Relaxed crystal structures

CoNi3Si6P2 (R-3m), relaxed in r2SCAN:
{"group": "R-3m", "cell": {"a": 7.611, "c": 9.328}, "sites": [["Co", "3a", 0, 0, 0], ["Ni", "9e", 0.5, 0, 0], ["P", "6c", 0, 0, 0.2454], ["Si", "18h", 0.1656, 0.8344, 0.0832]]}

Co2Si3P (Pn-3m), relaxed in r2SCAN:
{"group": "Pn-3m", "origin": 2, "cell": {"a": 5.294}, "sites": [["Co", "4b", 0, 0, 0], ["Si", "6d", 0.25, 0.75, 0.75], ["P", "2a", 0.25, 0.25, 0.25]]}

Ti2CoNiSb2 (P-4m2), relaxed in r2SCAN:
{"group": "P-4m2", "cell": {"a": 4.159, "c": 5.887}, "sites": [["Co", "1a", 0, 0, 0], ["Ni", "1c", 0.5, 0.5, 0.5], ["Ti", "2g", 0, 0.5, 0.2416], ["Sb", "2g", 0, 0.5, 0.7479]]}

CoNi2PtSi8 (P4/mmm), relaxed in r2SCAN:
{"group": "P4/mmm", "cell": {"a": 5.498, "c": 5.371}, "sites": [["Co", "1a", 0, 0, 0], ["Pt", "1c", 0.5, 0.5, 0], ["Ni", "2e", 0, 0.5, 0.5], ["Si", "8r", 0.2391, 0.2391, 0.256]]}

CoNi3P8 (R-3), relaxed in r2SCAN:
{"group": "R-3", "cell": {"a": 7.669, "c": 9.433}, "sites": [["Co", "3a", 0, 0, 0], ["Ni", "9e", 0.5, 0, 0], ["P", "6c", 0, 0, 0.3847], ["P", "18f", 0.2386, -0.0133, -0.1266]]}

CoNi2Al3Si4 (I4/mmm), relaxed in r2SCAN:
{"group": "I4/mmm", "cell": {"a": 8.099, "c": 8.016}, "sites": [["Co", "4e", 0, 0, 0.3317], ["Ni", "8i", 0.334, 0, 0], ["Al", "4d", 0, 0.5, 0.25], ["Al", "8j", 0.2526, 0.5, 0], ["Si", "16m", 0.1633, 0.1633, 0.1688]]}

CoNi3Si8 (I4/mmm), relaxed in r2SCAN:
{"group": "I4/mmm", "cell": {"a": 5.349, "c": 10.677}, "sites": [["Co", "2a", 0, 0, 0], ["Ni", "2b", 0, 0, 0.5], ["Ni", "4d", 0, 0.5, 0.25], ["Si", "16m", 0.2486, 0.2486, 0.124]]}
